Relaxed structures: Pm-3m RuAl(100) on F-43m GaN(110)

10 cells of RuAl(100) on 6 of GaN(110), with [03-1] along [001]; the film is strained by +1.3% and −4.5% in the plane and +2.0% along its normal. The learned potential PET-MAD placed the film on the substrate, for up to three pairs of terminations. DFT then relaxed up to 6 Å on each side of the interface, with the rest of the substrate held and the rest of the film rigid, and the same atoms of each slab alone.

The interface (40 Al, 72 Ga, 72 N and 40 Ru atoms), relaxed in r2SCAN+rVV10:
224
Lattice="0 8.993 0 -9.5386 0 0 0 0 43.2" pbc="T T F"
N -9.536 3.362 6.785
N -6.356 3.362 6.785
N -3.177 3.362 6.785
N -9.536 7.858 6.785
N -6.356 7.858 6.785
N -3.177 7.858 6.785
Ga -7.947 2.466 7.013
Ga -4.767 2.466 7.013
Ga -1.588 2.466 7.013
Ga -7.947 6.962 7.013
Ga -4.767 6.962 7.013
Ga -1.588 6.962 7.013
Ga -9.537 0.015 8.342
Ga -6.357 0.015 8.342
Ga -3.177 0.015 8.342
Ga -9.537 4.512 8.342
Ga -6.357 4.512 8.342
Ga -3.177 4.512 8.342
N -7.947 1.116 8.382
N -4.768 1.116 8.382
N -1.588 1.116 8.382
N -7.947 5.612 8.382
N -4.768 5.612 8.382
N -1.588 5.612 8.382
Ga -7.948 2.258 9.994
Ga -4.768 2.258 9.994
Ga -1.589 2.258 9.994
N -6.358 3.382 9.967
N -3.179 3.382 9.967
N 0.001 3.382 9.967
Ga -7.948 6.754 9.994
Ga -4.768 6.754 9.994
Ga -1.589 6.754 9.994
N -6.358 7.878 9.967
N -3.179 7.878 9.967
N 0.001 7.878 9.967
Ga -6.359 0 11.56
Ga -3.179 0 11.56
Ga 0 0 11.56
N -7.949 1.124 11.56
N -4.769 1.124 11.56
N -1.59 1.124 11.56
Ga -6.359 4.497 11.56
Ga -3.179 4.497 11.56
Ga 0 4.497 11.56
N -7.949 5.621 11.56
N -4.769 5.621 11.56
N -1.59 5.621 11.56
Ga -7.949 2.248 13.15
Ga -4.769 2.248 13.15
Ga -1.59 2.248 13.15
N -6.359 3.372 13.15
N -3.179 3.372 13.15
N 0 3.372 13.15
Ga -7.949 6.745 13.15
Ga -4.769 6.745 13.15
Ga -1.59 6.745 13.15
N -6.359 7.869 13.15
N -3.179 7.869 13.15
N 0 7.869 13.15
Ga -6.359 0 14.74
Ga -3.179 0 14.74
Ga 0 0 14.74
N -7.949 1.124 14.74
N -4.769 1.124 14.74
N -1.59 1.124 14.74
Ga -6.359 4.497 14.74
Ga -3.179 4.497 14.74
Ga 0 4.497 14.74
N -7.949 5.621 14.74
N -4.769 5.621 14.74
N -1.59 5.621 14.74
Ga -7.949 2.248 16.329
Ga -4.769 2.248 16.329
Ga -1.59 2.248 16.329
N -6.359 3.372 16.329
N -3.179 3.372 16.329
N 0 3.372 16.329
Ga -7.949 6.745 16.329
Ga -4.769 6.745 16.329
Ga -1.59 6.745 16.329
N -6.359 7.869 16.329
N -3.179 7.869 16.329
N 0 7.869 16.329
Ga -6.359 0 17.919
Ga -3.179 0 17.919
Ga 0 0 17.919
N -7.949 1.124 17.919
N -4.769 1.124 17.919
N -1.59 1.124 17.919
Ga -6.359 4.497 17.919
Ga -3.179 4.497 17.919
Ga 0 4.497 17.919
N -7.949 5.621 17.919
N -4.769 5.621 17.919
N -1.59 5.621 17.919
Ga -7.935 2.276 19.479
Ga -4.779 2.262 19.498
Ga -1.59 2.272 19.492
N -9.535 3.393 19.509
N -6.353 3.408 19.537
N -3.183 3.383 19.511
Ga -7.949 6.724 19.531
Ga -4.776 6.727 19.524
Ga -1.602 6.735 19.504
N -6.368 7.84 19.491
N -0.006 7.839 19.476
N -3.186 7.851 19.489
Ga -9.533 0.012 21.011
N -7.949 1.107 21.008
N -4.792 1.066 21.029
Ga -3.179 8.991 21.048
N -1.591 1.118 21.054
Ga -3.197 4.499 21.12
Ga -0.014 4.541 21.093
N -4.76 5.634 21.15
N -1.612 5.637 21.121
Ga -6.375 8.942 21.083
Ga -6.353 4.519 21.177
N -7.949 5.635 21.183
Ga -8.02 2.265 22.548
Ga -4.824 2.134 22.611
Ga -1.613 2.252 22.621
N -3.253 3.274 22.612
N -0.063 3.4 22.629
N -9.507 7.923 22.583
N -6.387 3.289 22.678
Ga -1.553 6.828 22.666
N -6.301 7.812 22.676
N -3.127 7.934 22.662
Ga -7.941 6.782 22.79
Ga -4.679 6.753 22.762
N -7.883 1.112 24.031
Ga -9.437 0.055 24.143
Ga -3.018 0.111 24.209
N -4.731 1.078 24.275
N -1.544 1.348 24.333
Ga -0.459 4.259 24.343
Ga -6.328 8.952 24.277
Ga -3.548 3.876 24.431
N -4.284 5.699 24.372
N -1.366 6.029 24.397
Ga -6.6 3.5 24.612
N -8.166 6.36 24.734
Ru -5.5 5.405 25.841
Ru -2.82 6.03 25.8
Ru -0.259 6.961 25.804
Ru -7.777 1.608 26.041
Ru -4.878 2.339 25.997
Ru -1.864 3.035 25.983
Ru -8.256 4.707 25.979
Ru -7.091 7.415 26.092
Ru -1.122 0.418 26.203
Ru -4.353 8.566 26.157
Al -3.823 4.178 27.418
Al -1.009 5.04 27.461
Al -6.005 0.638 27.615
Al -3.084 1.425 27.565
Al -0.015 2.415 27.56
Al -6.737 3.32 27.567
Al -2.248 7.758 27.593
Al -8.649 8.733 27.628
Al -4.923 6.85 27.754
Al -7.757 6.022 27.939
Ru -1.105 0.608 29.049
Ru -2.014 3.278 29.018
Ru -7.767 1.535 29.121
Ru -4.877 2.432 29.058
Ru -8.728 4.186 29.108
Ru -5.804 5.048 29.135
Ru -2.951 5.925 29.062
Ru -0.218 6.931 29.067
Ru -4.001 8.693 29.122
Ru -6.811 7.826 29.185
Al -5.848 0.634 30.635
Al -2.987 1.499 30.604
Al -0.152 2.386 30.625
Al -6.81 3.292 30.642
Al -3.911 4.175 30.633
Al -1.079 5.087 30.613
Al -7.782 5.994 30.643
Al -4.88 6.881 30.634
Al -2.072 7.804 30.609
Al -8.75 8.703 30.619
Ru -1.088 0.597 32.13
Ru -7.765 1.496 32.13
Ru -4.903 2.396 32.13
Ru -2.042 3.295 32.13
Ru -8.719 4.194 32.13
Ru -5.857 5.094 32.13
Ru -2.995 5.993 32.13
Ru -0.134 6.892 32.13
Ru -6.811 7.792 32.13
Ru -3.949 8.691 32.13
Al -5.857 0.598 33.609
Al -2.996 1.497 33.609
Al -0.134 2.396 33.609
Al -6.811 3.296 33.609
Al -3.95 4.195 33.609
Al -1.088 5.094 33.609
Al -7.765 5.993 33.609
Al -4.903 6.893 33.609
Al -2.042 7.792 33.609
Al -8.719 8.691 33.609
Ru -1.088 0.598 35.164
Ru -7.765 1.497 35.164
Ru -4.904 2.396 35.164
Ru -2.042 3.296 35.164
Ru -8.719 4.195 35.164
Ru -5.857 5.094 35.164
Ru -2.996 5.994 35.164
Ru -0.134 6.893 35.164
Ru -6.811 7.792 35.164
Ru -3.95 8.691 35.164
Al -5.858 0.601 36.479
Al -2.997 1.5 36.479
Al -0.135 2.4 36.479
Al -6.812 3.299 36.479
Al -3.95 4.198 36.479
Al -1.089 5.098 36.479
Al -7.766 5.997 36.479
Al -4.904 6.896 36.479
Al -2.043 7.795 36.479
Al -8.72 8.695 36.479

The strained slab of Pm-3m RuAl(100) alone (40 Al and 40 Ru atoms), relaxed in r2SCAN+rVV10:
80
Lattice="0 8.993 0 -9.5386 0 0 0 0 24" pbc="T T F"
Ru -1.293 0.739 6.838
Ru -4.754 2.236 6.841
Ru -6.062 5.235 6.838
Ru -9.521 6.733 6.842
Ru -7.787 1.487 6.904
Ru -2.319 3.26 6.858
Ru -8.483 4.216 6.859
Ru -3.017 5.983 6.904
Ru -7.089 7.756 6.858
Ru -3.713 8.713 6.859
Al -5.848 0.549 8.271
Al -0.188 2.427 8.267
Al -6.711 3.254 8.307
Al -4.095 4.215 8.308
Al -1.079 5.046 8.271
Al -4.958 6.923 8.267
Al -1.942 7.75 8.307
Al -8.864 8.713 8.308
Al -3.023 1.492 8.457
Al -7.792 5.987 8.457
Ru -1.109 0.613 9.819
Ru -7.79 1.488 9.762
Ru -4.933 2.364 9.823
Ru -2.08 3.331 9.795
Ru -8.725 4.141 9.794
Ru -5.878 5.109 9.819
Ru -3.022 5.985 9.762
Ru -0.163 6.861 9.822
Ru -6.85 7.827 9.795
Ru -3.955 8.638 9.793
Al -5.878 0.586 11.337
Al -3.02 1.488 11.329
Al -0.162 2.39 11.337
Al -6.831 3.283 11.331
Al -3.978 4.191 11.33
Al -1.108 5.082 11.337
Al -7.789 5.985 11.329
Al -4.931 6.886 11.337
Al -2.061 7.779 11.331
Al -8.747 8.687 11.33
Ru -1.112 0.589 12.818
Ru -7.789 1.488 12.818
Ru -4.927 2.387 12.818
Ru -2.066 3.287 12.818
Ru -8.743 4.186 12.818
Ru -5.881 5.085 12.818
Ru -3.019 5.985 12.818
Ru -0.158 6.884 12.818
Ru -6.835 7.783 12.818
Ru -3.973 8.682 12.818
Al -5.881 0.589 14.297
Al -3.02 1.488 14.297
Al -0.158 2.388 14.297
Al -6.835 3.287 14.297
Al -3.974 4.186 14.297
Al -1.112 5.086 14.297
Al -7.789 5.985 14.297
Al -4.927 6.884 14.297
Al -2.066 7.784 14.297
Al -8.743 8.683 14.297
Ru -1.112 0.589 15.852
Ru -7.789 1.489 15.852
Ru -4.927 2.388 15.852
Ru -2.066 3.287 15.852
Ru -8.743 4.186 15.852
Ru -5.881 5.086 15.852
Ru -3.02 5.985 15.852
Ru -0.158 6.884 15.852
Ru -6.835 7.784 15.852
Ru -3.974 8.683 15.852
Al -5.882 0.593 17.166
Al -3.021 1.492 17.166
Al -0.159 2.391 17.166
Al -6.836 3.291 17.166
Al -3.974 4.19 17.166
Al -1.113 5.089 17.166
Al -7.79 5.988 17.166
Al -4.928 6.888 17.166
Al -2.067 7.787 17.166
Al -8.744 8.686 17.166
